Relaxed point defects in BaNd2S4 (Pnma)

Each is one defect in a periodic cell, named by the atoms that it adds and removes. Nearby atoms may have rearranged, and its site needn't be the most stable one. Unless it was free, the lattice is the bulk crystal's, which may come from another functional.

S in place of one Ba atom (Ba11Nd24S49, charge -4), relaxed in r2SCAN+rVV10:
84
Lattice="11.9398 0 0 0 12.6464 0 0 0 14.8705" pbc="T T T"
S 7.576 0.906 0.224
S 7.626 9.416 0.265
S 7.46 5.394 0.356
S 11.186 1.042 0.982
S 11.282 5.362 1.22
S 11.203 9.46 1.23
Nd 1.202 3.143 1.396
Nd 1.2 11.601 1.388
Nd 1.28 7.406 1.485
Nd 5.099 1.005 1.558
Nd 5.101 5.248 1.675
Nd 5.155 9.477 1.708
Ba 9.08 3.173 2.036
Ba 9.049 7.366 2.297
Ba 9.089 11.606 2.272
S 2.59 1.043 2.725
S 2.571 5.252 2.788
S 2.614 9.516 2.798
S 5.889 3.079 3.227
S 5.905 7.373 3.315
S 5.918 11.625 3.299
S 11.897 3.131 4.061
S 11.935 7.386 4.11
S 11.909 11.615 4.07
S 8.571 1.057 4.568
S 8.626 5.263 4.592
S 8.597 9.474 4.644
Ba 3.113 3.102 5.113
Ba 3.095 7.401 5.091
Ba 3.138 11.64 5.15
Nd 11.158 5.241 5.715
Nd 11.153 9.505 5.715
Nd 11.069 1.059 5.752
Nd 7.151 3.151 5.791
Nd 7.205 7.35 5.949
Nd 7.225 11.62 5.991
S 5.189 5.31 6.052
S 5.261 9.489 6.163
S 5.306 1.041 6.454
S 1.589 1.034 7.091
S 1.758 5.284 7.179
S 1.709 9.469 7.18
S 10.204 11.527 7.446
S 10.317 3.218 7.477
S 10.222 7.358 7.508
S 6.816 3.516 8.428
S 6.767 7.342 8.69
S 6.895 11.41 8.725
Nd 4.784 5.301 8.805
Nd 0.861 3.113 8.905
Nd 4.841 9.531 8.901
Nd 0.76 11.615 8.939
Nd 0.768 7.371 8.963
Nd 5.8 1.188 9.454
Ba 8.911 9.421 9.77
S 3.35 11.662 9.92
S 3.467 3.08 9.969
Ba 8.914 4.816 10.079
S 3.314 7.398 10.077
S 11.935 1.084 10.533
S 0.123 5.218 10.606
S 0.05 9.474 10.605
S 8.226 1.891 11.006
S 6.011 5.213 11.616
S 5.968 9.391 11.648
S 5.418 0.777 12.135
S 9.324 7.324 12.218
S 9.227 11.35 12.22
Ba 2.568 1.041 12.368
Ba 2.999 5.236 12.433
Ba 2.923 9.604 12.406
Nd 10.456 1.111 12.912
Nd 6.738 2.972 13.157
Nd 11.132 5.428 13.333
Nd 6.747 7.286 13.313
Nd 6.756 11.449 13.329
Nd 10.838 9.469 13.353
S 0.84 3.217 13.507
S 9.353 3.516 13.516
S 0.69 11.581 13.507
S 0.988 7.518 13.577
S 4.14 3.167 14.748
S 4.197 7.379 14.752
S 4.069 11.474 14.82

S in place of one Ba atom (Ba11Nd24S49, charge +1, atomic moments summing to 0.7 μB), loosely relaxed in r2SCAN+rVV10:
84
Lattice="11.9398 0 0 0 12.6464 0 0 0 14.8705" pbc="T T T"
S 7.723 1.087 0.137
S 7.745 5.182 0.089
S 7.676 9.43 0.199
S 11.221 1.018 1.229
S 11.236 5.267 1.209
S 11.252 9.459 1.219
Nd 1.217 3.14 1.45
Nd 1.28 7.357 1.455
Nd 1.271 11.575 1.45
Nd 5.222 1.024 1.692
Nd 5.222 5.247 1.66
Nd 5.204 9.462 1.684
Ba 9.097 3.146 2.32
Ba 9.099 7.358 2.318
Ba 9.101 11.557 2.318
S 2.678 1.054 2.734
S 2.687 5.231 2.734
S 2.67 9.467 2.766
S 5.997 3.149 3.282
S 5.97 7.323 3.293
S 5.982 11.584 3.301
S 0.02 3.14 4.137
S 0.041 7.401 4.097
S 0.045 11.577 4.106
S 8.635 1.031 4.657
S 8.651 5.258 4.686
S 8.635 9.457 4.675
Ba 3.177 3.135 5.133
Ba 3.156 7.342 5.116
Ba 3.145 11.608 5.134
Nd 11.173 0.997 5.735
Nd 11.225 5.315 5.688
Nd 11.179 9.504 5.751
Nd 7.347 3.108 6.042
Nd 7.215 7.367 5.974
Nd 7.245 11.583 6.013
S 5.252 9.462 6.167
S 5.315 1.104 6.308
S 5.35 5.161 6.323
S 1.659 1.043 7.242
S 1.726 5.284 7.237
S 1.733 9.509 7.288
S 10.18 3.226 7.379
S 10.204 7.391 7.516
S 10.156 11.544 7.465
S 6.71 7.427 8.729
S 6.681 11.505 8.724
Nd 0.767 3.181 8.943
Nd 4.719 9.508 8.898
S 7.07 3.002 8.957
Nd 4.827 5.291 9.034
Nd 0.746 7.397 9.015
Nd 0.639 11.616 9
Nd 4.951 0.968 9.073
Ba 8.905 5.431 9.687
Ba 8.821 9.627 9.793
S 9.178 2.197 10.04
S 3.299 3.126 10.086
S 3.283 7.343 10.136
S 3.196 11.636 10.118
S 11.51 1.17 10.538
S 11.91 5.239 10.644
S 11.928 9.493 10.664
S 5.946 5.248 11.65
S 5.909 9.47 11.651
S 5.826 1.012 11.77
S 9.081 3.034 11.928
S 9.243 7.374 12.157
S 9.231 11.526 12.255
Ba 2.825 5.235 12.508
Ba 2.847 9.488 12.503
Ba 2.814 1.043 12.551
Nd 6.536 3.123 13.309
Nd 10.761 5.318 13.345
Nd 6.702 7.374 13.271
Nd 6.701 11.552 13.292
Nd 10.652 0.947 13.382
Nd 10.726 9.47 13.364
S 0.62 3.121 13.539
S 0.711 11.607 13.544
S 0.738 7.336 13.565
S 4.12 3.141 14.75
S 4.19 7.354 14.747
S 4.168 11.565 14.784

S in place of one Ba atom (Ba11Nd24S49, charge -1, atomic moments summing to 0.7 μB), loosely relaxed in r2SCAN+rVV10:
84
Lattice="11.9398 0 0 0 12.6464 0 0 0 14.8705" pbc="T T T"
S 7.729 1.055 0.18
S 7.666 5.291 0.191
S 7.66 9.464 0.193
S 11.207 5.278 1.227
S 11.205 9.476 1.225
S 11.184 1.054 1.325
Nd 1.24 7.378 1.439
Nd 1.203 3.158 1.488
Nd 1.199 11.596 1.49
Nd 5.191 5.27 1.648
Nd 5.187 9.485 1.648
Nd 5.21 1.055 1.652
Ba 9.059 3.181 2.343
Ba 9.053 7.378 2.308
Ba 9.058 11.573 2.343
S 2.667 1.054 2.724
S 2.646 5.264 2.733
S 2.643 9.489 2.735
S 5.952 3.163 3.281
S 5.933 7.378 3.277
S 5.95 11.592 3.281
S 0 7.376 4.102
S 11.929 3.155 4.153
S 11.927 11.603 4.154
S 8.591 1.054 4.671
S 8.601 5.295 4.672
S 8.603 9.464 4.678
Ba 3.12 3.145 5.115
Ba 3.101 7.376 5.093
Ba 3.118 11.608 5.114
Nd 11.153 5.298 5.744
Nd 11.16 9.455 5.739
Nd 11.107 1.057 5.791
Nd 7.212 3.161 6.015
Nd 7.165 7.377 5.972
Nd 7.204 11.597 6.009
S 5.255 1.056 6.243
S 5.215 5.277 6.177
S 5.215 9.477 6.176
S 1.681 1.053 7.193
S 1.696 5.261 7.267
S 1.7 9.487 7.264
S 10.074 3.286 7.396
S 10.089 11.47 7.408
S 10.163 7.38 7.556
S 6.688 3.229 8.729
S 6.698 7.378 8.724
S 6.691 11.524 8.724
Nd 0.698 3.139 8.94
Nd 4.747 5.25 8.918
Nd 4.745 9.504 8.918
Nd 0.7 11.608 8.932
Nd 4.977 1.052 9.038
Nd 0.695 7.374 9.059
S 10.613 1.073 9.445
Ba 8.808 5.174 9.801
Ba 8.81 9.584 9.802
S 3.224 3.115 10.094
S 3.247 7.376 10.139
S 3.225 11.638 10.094
S 11.92 5.208 10.648
S 11.924 9.544 10.647
S 0.029 1.025 10.967
S 5.924 5.271 11.643
S 5.926 9.484 11.644
S 5.879 1.055 11.749
S 9.271 3.184 12.241
S 9.252 7.379 12.161
S 9.271 11.568 12.241
Ba 2.843 5.233 12.5
Ba 2.845 9.521 12.499
Ba 2.908 1.056 12.599
Nd 6.732 3.174 13.256
Nd 6.706 7.377 13.264
Nd 6.733 11.582 13.256
Nd 10.738 5.262 13.357
Nd 10.745 9.494 13.354
Nd 10.527 1.053 13.51
S 0.712 3.111 13.611
S 0.758 7.375 13.556
S 0.719 11.643 13.613
S 4.178 7.377 14.736
S 4.208 3.167 14.752
S 4.21 11.588 14.751

S in place of one Ba atom (Ba11Nd24S49, charge -3, atomic moments summing to 0.6 μB), relaxed in r2SCAN+rVV10:
84
Lattice="11.9398 0 0 0 12.6464 0 0 0 14.8705" pbc="T T T"
S 7.626 9.432 0.188
S 7.477 0.841 0.289
S 7.488 5.43 0.255
S 11.217 0.952 1.117
S 11.213 5.313 1.153
S 11.196 9.446 1.175
Nd 1.116 3.127 1.414
Nd 1.22 7.347 1.397
Nd 1.21 11.566 1.401
Nd 5.111 1.033 1.638
Nd 5.116 5.237 1.626
Nd 5.157 9.463 1.63
Ba 9.033 3.133 2.322
Ba 9.047 7.352 2.258
Ba 9.054 11.563 2.251
S 2.572 1.045 2.714
S 2.576 5.22 2.712
S 2.619 9.463 2.723
S 5.901 3.139 3.278
S 5.891 7.355 3.265
S 5.885 11.563 3.285
S 11.859 3.113 4.082
S 11.914 7.366 4.089
S 11.898 11.592 4.091
S 8.561 1.015 4.636
S 8.599 9.457 4.638
S 8.593 5.276 4.656
Ba 3.079 7.35 5.048
Ba 3.07 3.122 5.083
Ba 3.073 11.594 5.079
Nd 11.158 5.241 5.714
Nd 11.156 9.488 5.716
Nd 11.078 1.023 5.776
Nd 7.184 3.136 5.948
Nd 7.147 7.371 5.9
Nd 7.173 11.572 5.938
S 5.215 5.252 6.141
S 5.203 9.463 6.128
S 5.226 1.04 6.232
S 1.617 1.033 7.133
S 1.716 5.254 7.172
S 1.737 9.46 7.179
S 10.192 3.204 7.446
S 10.208 7.377 7.501
S 10.196 11.511 7.466
S 6.777 3.227 8.665
S 6.741 7.389 8.657
S 6.752 11.496 8.658
Nd 4.823 5.231 8.89
Nd 0.776 7.371 8.941
Nd 4.788 9.488 8.869
Nd 0.733 11.594 8.947
Nd 5.084 1.046 9.046
Nd 0.711 3.102 8.952
Ba 8.883 5.267 9.641
Ba 8.867 9.588 9.766
S 3.309 3.123 9.997
S 3.315 11.6 10.007
S 3.312 7.352 10.064
S 0.196 1.009 10.619
S 0.073 5.268 10.553
S 0.03 9.464 10.599
S 6.012 5.225 11.613
S 5.955 9.464 11.594
S 5.933 1.047 11.739
S 9.319 3.061 11.684
S 9.261 7.347 12.119
S 9.259 11.496 12.241
Ba 2.945 5.227 12.448
Ba 2.893 9.47 12.434
Ba 2.896 1.019 12.45
Nd 10.817 1.009 13.105
Nd 10.844 5.194 13.179
Nd 6.712 7.355 13.235
Nd 6.886 3.132 13.294
Nd 10.79 9.437 13.304
Nd 6.713 11.56 13.267
S 0.888 3.15 13.501
S 0.817 7.357 13.505
S 0.804 11.505 13.522
S 9.467 3.104 14.218
S 4.264 3.144 14.694
S 4.147 7.372 14.709
S 4.135 11.538 14.736

S in place of one Nd atom (Ba12Nd23S49, charge +1), loosely relaxed in r2SCAN+rVV10:
84
Lattice="11.9398 0 0 0 12.6464 0 0 0 14.8705" pbc="T T T"
S 8.028 1.054 0.056
S 7.686 5.252 0.224
S 7.681 9.499 0.222
S 11.267 5.25 1.23
S 11.267 9.502 1.231
S 11.479 1.052 1.279
Nd 1.359 3.235 1.356
Nd 1.36 11.515 1.354
Nd 1.238 7.375 1.494
Nd 5.156 5.27 1.582
Nd 5.154 9.481 1.586
S 5.099 1.055 2.235
Ba 9.203 3.093 2.268
Ba 9.075 7.375 2.28
Ba 9.202 11.657 2.269
S 3.03 1.053 2.746
S 2.698 5.271 2.812
S 2.695 9.479 2.812
S 5.85 2.767 3.166
S 5.848 11.987 3.167
S 5.952 7.373 3.252
S 0.095 3.106 4.131
S 11.904 7.376 4.131
S 0.095 11.645 4.131
S 8.565 5.175 4.593
S 8.565 9.577 4.592
S 8.632 1.055 4.678
Ba 3.128 7.376 5.134
Ba 3.079 3.171 5.242
Ba 3.08 11.579 5.242
Nd 11.142 5.245 5.713
Nd 11.141 9.506 5.713
Nd 11.175 1.052 5.778
Nd 7.212 7.376 5.897
Nd 7.276 3.118 6.087
Nd 7.276 11.635 6.084
S 5.292 5.202 6.159
S 5.295 9.552 6.16
S 5.274 1.053 6.251
S 1.662 5.258 7.225
S 1.663 9.492 7.225
S 1.686 1.051 7.284
S 10.106 3.165 7.519
S 10.125 7.376 7.46
S 10.106 11.587 7.519
S 6.705 7.376 8.65
S 6.723 3.146 8.781
S 6.724 11.604 8.776
Nd 4.801 5.262 8.943
Nd 4.801 9.489 8.944
Nd 4.764 1.051 9.001
Nd 0.713 7.375 8.975
Nd 0.698 3.162 9.054
Nd 0.697 11.588 9.053
Ba 8.824 1.053 9.849
Ba 8.817 5.284 9.788
Ba 8.817 9.469 9.788
S 3.256 3.172 10.103
S 3.274 7.375 10.054
S 3.254 11.579 10.102
S 11.903 5.298 10.646
S 11.904 9.451 10.646
S 11.88 1.051 10.667
S 5.963 5.251 11.649
S 5.913 1.054 11.697
S 5.964 9.499 11.651
S 9.214 3.207 12.155
S 9.241 7.376 12.179
S 9.215 11.544 12.155
Ba 2.848 5.278 12.484
Ba 2.847 9.473 12.483
Ba 2.832 1.051 12.561
Nd 6.718 7.373 13.255
Nd 10.638 1.052 13.434
Nd 6.701 3.126 13.366
Nd 10.747 5.266 13.353
Nd 10.748 9.484 13.353
Nd 6.702 11.626 13.363
S 0.698 3.17 13.531
S 0.697 11.581 13.53
S 0.753 7.375 13.608
S 4.077 3.291 14.734
S 4.076 11.455 14.733
S 4.203 7.376 14.786

S in place of one Nd atom (Ba12Nd23S49, charge -1), loosely relaxed in r2SCAN+rVV10:
84
Lattice="11.9398 0 0 0 12.6464 0 0 0 14.8705" pbc="T T T"
S 7.713 1.035 0.232
S 7.72 5.258 0.189
S 7.7 9.471 0.211
S 11.239 1.042 1.238
S 11.243 5.256 1.254
S 11.238 9.493 1.251
Nd 1.259 3.146 1.475
Nd 1.24 7.377 1.493
Nd 1.261 11.598 1.477
Nd 5.205 1.054 1.645
Nd 5.22 5.262 1.652
Nd 5.225 9.511 1.696
Ba 9.11 3.147 2.292
Ba 9.101 7.379 2.306
Ba 9.088 11.59 2.329
S 2.679 1.056 2.782
S 2.678 5.261 2.751
S 2.674 9.488 2.768
S 6.016 3.156 3.273
S 5.981 7.372 3.276
S 5.944 11.647 3.365
S 11.932 3.168 4.177
S 0.016 7.357 4.175
S 11.933 11.592 4.163
S 8.601 1.039 4.69
S 8.672 5.31 4.66
S 8.654 9.451 4.686
Ba 3.129 7.374 5.115
Ba 3.111 3.171 5.177
Ba 3.096 11.593 5.174
Nd 11.142 1.042 5.793
Nd 11.184 5.27 5.813
Nd 11.19 9.477 5.799
Nd 7.301 3.226 5.875
Nd 7.18 7.383 5.972
Nd 7.303 11.501 6.041
S 5.319 1.102 6.181
S 5.275 5.263 6.159
S 5.244 9.476 6.186
S 1.626 1.077 7.219
S 1.753 5.267 7.291
S 1.719 9.46 7.251
S 10.163 11.565 7.535
S 10.025 3.188 7.569
S 10.175 7.362 7.579
S 4.748 1.96 8.051
S 6.523 2.96 8.617
S 6.683 7.31 8.705
S 6.79 11.467 8.691
Nd 4.634 5.241 8.895
Nd 4.799 9.56 8.958
Nd 0.766 3.145 9.08
Nd 0.752 7.381 9.068
Nd 0.822 11.582 9.055
Ba 8.708 0.951 9.821
Ba 8.785 5.263 9.819
Ba 8.822 9.433 9.796
S 3.293 7.372 10.141
S 3.26 11.481 10.185
S 3.21 3.287 10.25
S 11.888 1.031 10.65
S 11.859 5.278 10.663
S 11.894 9.469 10.674
S 5.989 5.235 11.612
S 6.023 1.035 11.7
S 5.982 9.453 11.668
S 9.257 3.141 12.171
S 9.264 7.346 12.207
S 9.271 11.567 12.209
Ba 2.944 1.028 12.336
Ba 2.872 9.479 12.521
Ba 2.874 5.278 12.558
Nd 6.714 3.112 13.28
Nd 6.717 7.353 13.28
Nd 6.716 11.6 13.282
Nd 10.79 1.039 13.351
Nd 10.757 5.236 13.383
Nd 10.765 9.475 13.376
S 0.772 3.141 13.593
S 0.747 7.361 13.615
S 0.769 11.588 13.602
S 4.2 3.163 14.767
S 4.225 7.385 14.781
S 4.208 11.583 14.778

S in place of one Nd atom (Ba12Nd23S49, charge -3), loosely relaxed in r2SCAN+rVV10:
84
Lattice="11.9398 0 0 0 12.6464 0 0 0 14.8705" pbc="T T T"
S 7.712 5.267 0.222
S 7.693 9.491 0.244
S 7.682 1.065 0.257
S 11.196 1.06 1.192
S 11.189 5.278 1.236
S 11.203 9.507 1.218
Nd 1.197 3.165 1.491
Nd 1.183 7.385 1.525
Nd 1.221 11.614 1.493
Nd 5.203 5.262 1.643
Nd 5.188 1.064 1.662
Nd 5.197 9.495 1.669
Ba 9.062 11.605 2.349
Ba 9.054 3.17 2.355
Ba 9.065 7.388 2.361
S 2.637 1.071 2.745
S 2.649 5.275 2.724
S 2.641 9.498 2.747
S 5.933 3.188 3.267
S 5.945 7.369 3.274
S 5.938 11.588 3.253
S 11.873 3.202 4.111
S 11.899 11.607 4.132
S 11.89 7.388 4.156
S 8.53 1.074 4.673
S 8.591 5.278 4.723
S 8.598 9.499 4.715
Ba 3.079 7.38 5.121
Ba 3.102 3.153 5.159
Ba 3.095 11.655 5.229
Nd 11.062 1.08 5.763
Nd 11.137 5.267 5.816
Nd 11.141 9.522 5.804
Nd 7.096 3.148 6.025
Nd 7.16 7.391 5.989
Nd 7.089 11.634 5.978
S 5.226 1.057 6.215
S 5.192 5.301 6.188
S 5.197 9.464 6.162
S 1.495 1.253 7.07
S 1.691 5.316 7.234
S 1.682 9.442 7.208
S 10.176 3.19 7.568
S 10.213 7.391 7.572
S 10.31 11.62 7.572
S 6.822 3.313 8.728
S 6.754 7.394 8.727
S 6.993 11.372 8.682
S 3.762 12.315 8.714
Nd 0.959 11.697 8.902
Nd 0.807 3.2 9.033
Nd 4.835 5.207 8.966
Nd 4.875 9.612 8.952
Nd 0.818 7.42 9.064
Ba 8.682 1.054 9.752
Ba 8.874 5.303 9.775
Ba 8.966 9.442 9.781
S 3.357 7.405 10.138
S 3.262 3.301 10.184
S 3.223 11.331 10.481
S 0.054 1.048 10.633
S 11.933 5.325 10.688
S 0.063 9.543 10.66
S 6.033 1.042 11.705
S 6.024 5.299 11.692
S 6.025 9.471 11.702
S 9.298 3.151 12.188
S 9.309 7.394 12.24
S 9.299 11.608 12.208
Ba 2.975 1.139 12.361
Ba 2.902 5.283 12.502
Ba 2.941 9.377 12.657
Nd 10.854 1.054 13.29
Nd 6.743 3.132 13.276
Nd 6.772 7.384 13.319
Nd 10.837 9.522 13.322
Nd 6.745 11.623 13.3
Nd 10.773 5.257 13.359
S 0.797 3.181 13.603
S 0.771 7.363 13.636
S 0.845 11.608 13.595
S 4.227 3.168 14.731
S 4.242 7.371 14.758
S 4.224 11.592 14.753

S in place of one Nd atom (Ba12Nd23S49, charge -5), loosely relaxed in r2SCAN+rVV10:
84
Lattice="11.9398 0 0 0 12.6464 0 0 0 14.8705" pbc="T T T"
S 7.869 9.359 0.084
S 7.726 5.32 0.152
S 6.224 12.3 1.062
S 11.287 1.046 1.298
S 11.191 5.277 1.283
S 11.196 9.506 1.315
Nd 1.312 11.614 1.387
Nd 1.274 3.089 1.484
Nd 1.205 7.414 1.476
Nd 5.19 5.235 1.635
Nd 5.188 9.803 1.567
Ba 9.035 3.14 2.302
Ba 9.053 7.396 2.347
Ba 8.894 11.676 2.282
S 2.728 1.047 2.62
S 2.643 5.295 2.735
S 2.657 9.479 2.762
S 5.962 7.445 3.223
S 6.003 3.27 3.319
S 5.908 11.205 3.795
S 0.023 3.179 4.188
S 0.018 7.381 4.197
S 0.04 11.609 4.207
S 8.645 1.067 4.76
S 8.655 5.31 4.763
S 8.67 9.449 4.788
Ba 3.189 3.096 4.961
Ba 3.13 7.395 5.076
Ba 3.158 11.624 5.053
Nd 11.203 1.056 5.784
Nd 11.194 5.271 5.81
Nd 11.205 9.519 5.792
Nd 7.12 3.18 5.86
Nd 7.097 7.396 5.912
Nd 7.182 11.58 6.017
S 5.185 5.291 6.21
S 5.218 1.073 6.263
S 5.15 9.386 6.377
S 1.742 1.073 7.284
S 1.739 5.272 7.265
S 1.712 9.505 7.294
S 10.235 3.172 7.597
S 10.241 7.39 7.604
S 10.198 11.608 7.612
S 6.711 3.176 8.675
S 6.741 7.382 8.712
S 6.681 11.614 8.793
Nd 4.751 1.075 8.986
Nd 4.792 5.272 8.953
Nd 0.754 7.389 9.039
Nd 0.767 3.18 9.062
Nd 4.779 9.494 9.054
Nd 0.743 11.609 9.064
Ba 8.838 5.3 9.723
Ba 8.807 1.078 9.784
Ba 8.805 9.507 9.809
S 3.295 7.351 10.133
S 3.294 3.184 10.181
S 3.26 11.623 10.183
S 11.909 1.08 10.649
S 0.009 5.298 10.685
S 11.88 9.48 10.66
S 5.974 5.302 11.591
S 5.906 1.095 11.654
S 5.918 9.534 11.687
S 9.258 3.27 11.967
S 9.235 7.365 12.098
S 9.187 11.608 12.116
Ba 2.697 9.423 12.482
Ba 2.849 5.304 12.571
Ba 2.853 1.045 12.677
Nd 6.723 3.177 13.305
Nd 6.681 7.42 13.261
Nd 10.687 1.118 13.381
Nd 10.647 5.259 13.409
Nd 6.694 11.723 13.433
Nd 10.57 9.514 13.463
S 0.525 11.586 13.538
S 0.698 3.211 13.596
S 0.618 7.375 13.62
S 3.666 11.276 14.526
S 4.189 3.352 14.597
S 8.299 1.416 14.696
S 4.194 7.4 14.706

S in place of one Nd atom (Ba12Nd23S49, charge -2, atomic moments summing to 0.7 μB), loosely relaxed in r2SCAN+rVV10:
84
Lattice="11.9398 0 0 0 12.6464 0 0 0 14.8705" pbc="T T T"
S 7.705 1.071 0.234
S 7.717 5.283 0.2
S 7.712 9.492 0.214
S 11.209 1.06 1.236
S 11.204 5.278 1.258
S 11.211 9.503 1.255
Nd 1.212 3.165 1.498
Nd 1.205 7.385 1.517
Nd 1.23 11.61 1.501
Nd 5.204 5.265 1.633
Nd 5.2 9.491 1.648
Nd 5.199 1.064 1.653
Ba 9.078 11.603 2.343
Ba 9.065 3.171 2.353
Ba 9.073 7.38 2.352
S 2.661 5.268 2.737
S 2.655 1.064 2.752
S 2.656 9.495 2.752
S 5.971 11.586 3.243
S 5.944 3.18 3.27
S 5.965 7.368 3.258
S 11.918 3.184 4.158
S 11.917 7.376 4.178
S 11.922 11.607 4.171
S 8.578 1.065 4.691
S 8.614 5.266 4.726
S 8.624 9.48 4.712
Ba 3.087 7.366 5.113
Ba 3.108 3.123 5.177
Ba 3.11 11.631 5.221
Nd 11.101 1.086 5.788
Nd 11.152 5.26 5.835
Nd 11.158 9.496 5.798
Nd 7.128 11.615 5.936
Nd 7.123 3.152 6.012
Nd 7.161 7.365 5.964
S 5.221 9.447 6.115
S 5.255 1.026 6.199
S 5.194 5.28 6.177
S 1.554 1.109 7.206
S 1.704 5.292 7.265
S 1.721 9.485 7.271
S 10.21 3.176 7.59
S 10.22 7.397 7.593
S 10.196 11.594 7.588
S 4.182 12.397 8.57
S 6.818 3.32 8.705
S 6.726 7.402 8.704
S 6.852 11.454 8.69
Nd 4.785 9.521 8.868
Nd 4.811 5.185 8.962
Nd 0.75 11.647 8.973
Nd 0.811 3.182 9.086
Nd 0.798 7.397 9.073
Ba 8.661 1.092 9.775
Ba 8.861 5.311 9.78
Ba 8.88 9.462 9.799
S 3.336 7.399 10.142
S 3.269 3.271 10.208
S 3.266 11.507 10.275
S 11.937 1.044 10.67
S 11.928 5.317 10.705
S 0.042 9.534 10.686
S 6.01 1.054 11.704
S 6.006 5.308 11.669
S 5.982 9.497 11.653
S 9.29 3.169 12.184
S 9.295 7.409 12.214
S 9.286 11.611 12.185
Ba 2.947 1.141 12.42
Ba 2.879 5.291 12.513
Ba 2.909 9.449 12.572
Nd 10.801 1.064 13.343
Nd 6.735 3.149 13.263
Nd 6.748 7.401 13.285
Nd 6.737 11.628 13.282
Nd 10.753 5.274 13.382
Nd 10.784 9.526 13.374
S 0.769 3.184 13.617
S 0.755 7.394 13.633
S 0.809 11.613 13.604
S 4.22 3.17 14.734
S 4.226 7.389 14.735
S 4.218 11.597 14.742

S in place of one Nd atom (Ba12Nd23S49, charge -4, atomic moments summing to 0.6 μB), loosely relaxed in r2SCAN+rVV10:
84
Lattice="11.9398 0 0 0 12.6464 0 0 0 14.8705" pbc="T T T"
S 7.716 5.308 0.139
S 7.819 9.386 0.118
S 11.272 1.045 1.281
S 11.185 5.265 1.278
S 11.212 9.493 1.288
Nd 1.33 11.628 1.388
Nd 1.274 3.097 1.471
Nd 1.201 7.39 1.465
S 6.246 12.372 1.468
Nd 5.187 5.215 1.626
Nd 5.178 9.7 1.558
Ba 9.002 3.116 2.291
Ba 9.056 7.379 2.337
Ba 9.046 11.622 2.328
S 2.733 1.045 2.606
S 2.641 5.291 2.735
S 2.653 9.479 2.737
S 5.955 7.435 3.221
S 5.991 3.269 3.326
S 5.909 11.239 3.677
S 0.016 3.171 4.177
S 0.018 7.385 4.189
S 0.026 11.603 4.19
S 8.628 1.053 4.742
S 8.651 5.31 4.749
S 8.665 9.46 4.773
Ba 3.185 3.102 4.964
Ba 3.128 11.638 5.045
Ba 3.132 7.403 5.071
Nd 11.188 1.063 5.781
Nd 11.193 5.267 5.797
Nd 11.199 9.506 5.798
Nd 7.122 3.185 5.861
Nd 7.113 7.397 5.91
Nd 7.212 11.597 6.032
S 5.229 1.051 6.248
S 5.191 5.303 6.205
S 5.194 9.468 6.301
S 1.726 1.072 7.269
S 1.737 5.273 7.266
S 1.721 9.503 7.279
S 10.222 3.171 7.591
S 10.233 7.39 7.599
S 10.18 11.607 7.6
S 6.702 3.175 8.677
S 6.724 7.396 8.697
S 6.694 11.621 8.777
Nd 4.774 5.274 8.941
Nd 4.76 1.076 8.985
Nd 0.754 7.39 9.043
Nd 4.79 9.506 9.026
Nd 0.758 3.175 9.058
Nd 0.742 11.611 9.053
Ba 8.826 5.3 9.732
Ba 8.798 1.072 9.81
Ba 8.795 9.516 9.824
S 3.301 7.37 10.127
S 3.291 3.178 10.172
S 3.264 11.62 10.157
S 11.893 1.068 10.648
S 11.938 5.296 10.676
S 11.878 9.492 10.661
S 5.966 5.31 11.579
S 5.908 1.044 11.682
S 5.936 9.592 11.695
S 9.252 3.263 12.006
S 9.236 7.375 12.11
S 9.147 11.593 12.173
Ba 2.736 9.439 12.48
Ba 2.842 1.053 12.642
Ba 2.839 5.297 12.557
Nd 6.674 7.439 13.232
Nd 6.699 3.18 13.275
Nd 10.662 1.096 13.385
Nd 10.662 5.267 13.404
Nd 10.602 9.517 13.439
S 0.578 11.591 13.542
S 0.684 3.197 13.592
S 0.642 7.376 13.607
Nd 6.657 11.76 13.608
S 3.83 11.33 14.493
S 4.179 3.337 14.592
S 8.198 1.322 14.695
S 4.191 7.396 14.7

Ba in place of one S atom (Ba13Nd24S47, charge +2), relaxed in r2SCAN+rVV10:
84
Lattice="11.9398 0 0 0 12.6464 0 0 0 14.8705" pbc="T T T"
S 7.774 1.05 0.132
S 7.777 5.294 0.128
S 7.781 9.456 0.121
S 11.179 1.047 1.228
Nd 1.178 3.155 1.412
S 11.164 5.228 1.362
S 11.167 9.523 1.355
Nd 1.174 11.592 1.4
Nd 5.192 1.053 1.475
Nd 5.225 5.303 1.537
Nd 1.127 7.372 1.533
Nd 5.224 9.451 1.525
Ba 9.04 3.163 2.323
Ba 9.039 11.585 2.323
Ba 9.08 7.378 2.427
S 2.66 1.046 2.587
S 2.672 5.29 2.587
S 2.671 9.463 2.576
S 5.904 3.152 3.176
S 6 7.382 3.222
S 5.902 11.592 3.171
S 0.062 3.083 4.235
S 0.068 11.679 4.239
S 0.009 7.388 4.257
S 8.361 1.052 4.684
Ba 3.135 3.293 4.811
S 8.637 5.194 4.824
S 8.644 9.571 4.835
Ba 3.139 11.455 4.805
Ba 3.082 7.377 5.031
Nd 10.803 1.06 5.643
Nd 6.932 3.219 5.836
Nd 6.924 11.54 5.832
Nd 11.216 5.235 5.861
Nd 7.168 7.384 5.944
Nd 11.223 9.535 5.875
S 5.15 5.322 6.112
S 5.14 9.435 6.117
S 4.747 1.046 6.349
S 1.772 5.119 7.359
S 1.77 9.648 7.39
S 10.262 7.381 7.597
S 10.545 3.051 7.694
S 10.597 11.726 7.716
Ba 1.905 1.024 7.793
S 6.885 3.218 8.595
S 6.891 11.533 8.592
S 6.679 7.371 8.655
Nd 4.732 5.249 8.862
Nd 0.899 7.377 8.933
Nd 4.73 9.493 8.867
Nd 5.241 1.051 9.146
Nd 0.58 3.585 9.572
Ba 8.998 1.059 9.718
Nd 0.568 11.177 9.651
Ba 8.817 5.35 9.76
Ba 8.813 9.399 9.76
S 3.274 2.999 9.928
S 3.276 11.742 9.941
S 3.362 7.371 10.158
S 0.168 1.074 10.608
S 11.885 5.674 10.902
S 11.871 9.038 10.908
S 5.963 5.216 11.549
S 5.964 9.534 11.55
S 6.125 1.054 11.698
S 9.395 11.575 12.038
S 9.384 3.182 12.054
S 9.241 7.371 12.187
Ba 2.943 1.06 12.52
Ba 2.901 5.312 12.564
Ba 2.908 9.435 12.575
Nd 6.853 3.207 13.243
Nd 6.711 7.373 13.156
Nd 6.86 11.547 13.239
Nd 10.774 1.058 13.352
S 0.756 3.191 13.527
Nd 10.656 5.301 13.498
Nd 10.656 9.45 13.493
S 0.76 11.566 13.498
S 0.716 7.375 13.719
S 4.304 3.185 14.614
S 4.277 7.37 14.646
S 4.309 11.572 14.601
